Relaxed point defects in Lu2O3 (Ia-3)

Each is one defect in a periodic cell, named by the atoms that it adds and removes. Nearby atoms may have rearranged, and its site needn't be the most stable one. Unless it was free, the lattice is the bulk crystal's, which may come from another functional.

One interstitial Ca atom (CaLu32O48), relaxed in r2SCAN with the lattice free:
81
Lattice="-10.4069 0.0064 -0.0064 0.0064 -10.4069 0.0064 0.0064 -0.0064 10.4069" pbc="T T T"
Lu -2.632 -8.179 0.04
Lu -7.833 -2.259 0.024
Lu -5.14 -5.215 0.056
Lu -0.007 -0.082 0.057
O -6.675 -9.066 0.992
O -3.714 -6.568 1.026
O -8.954 -3.882 0.983
O -1.503 -1.396 1.025
O -9.375 -6.705 1.294
O -1.376 -4.29 1.301
O -6.225 -1.487 1.34
O -1.004 -8.966 1.355
O -4.172 -3.719 1.371
O -3.85 -9.404 1.468
O -6.547 -6.239 1.46
O -9.061 -1.045 1.476
Lu -5.166 -7.796 2.24
Lu -0.138 -2.696 2.284
Lu -2.234 -10.403 2.609
Lu -8.133 -5.219 2.576
Lu -7.45 -0.059 2.558
Lu -2.913 -5.084 2.671
Lu -10.375 -7.829 2.926
Lu -5.226 -2.628 2.957
O -9 -9.422 3.726
O -1.388 -6.336 3.661
O -6.583 -4.219 3.739
O -3.826 -1.05 3.693
O -6.116 -9.025 3.792
O -9.293 -3.68 3.802
O -0.932 -1.326 3.821
O -4.207 -6.675 3.863
O -8.88 -6.614 4.13
O -1.451 -9.046 4.2
O -6.663 -1.374 4.186
O -3.896 -3.847 4.264
Lu -0.442 -4.78 4.755
Lu -7.643 -8.31 5.066
Lu -2.526 -2.309 5.058
Lu -10.395 -10.376 5.21
Lu -2.614 -7.496 5.2
Lu -5.246 -5.235 5.202
Lu -7.794 -2.951 5.222
Lu -5.14 -0.083 5.19
O -3.73 -9.082 6.22
O -8.918 -1.319 6.223
O -6.817 -6.586 6.254
Ca -9.251 -6.371 6.346
O -1.536 -3.834 6.311
O -4.171 -1.508 6.543
O -6.531 -9.439 6.629
O -9.343 -8.805 6.561
O -1.061 -6.749 6.595
O -6.201 -3.751 6.597
O -1.334 -1.015 6.65
O -3.897 -6.255 6.686
O -9.008 -4.155 6.718
Lu -5.209 -7.837 7.467
Lu 0.003 -2.608 7.47
Lu -2.264 -5.254 7.81
Lu -2.956 -0.056 7.77
Lu -8.137 -0.007 7.806
Lu -7.313 -5.091 7.954
Lu -5.157 -2.59 8.154
Lu -0.125 -7.986 8.291
O -9.037 -6.28 8.78
O -3.842 -4.218 8.94
O -6.557 -1.017 8.922
O -1.398 -9.513 9.006
O -4.199 -8.954 9.047
O -0.997 -3.771 9.02
O -9.384 -1.486 9.05
O -6.184 -6.654 9.066
O -8.968 -9.092 9.414
O -1.464 -6.629 9.403
O -3.728 -1.372 9.379
O -6.598 -3.817 9.482
Lu -7.785 -7.492 10.388
Lu -10.387 -5.228 10.351
Lu -2.587 -2.988 10.378
Lu -5.196 -0.027 10.402
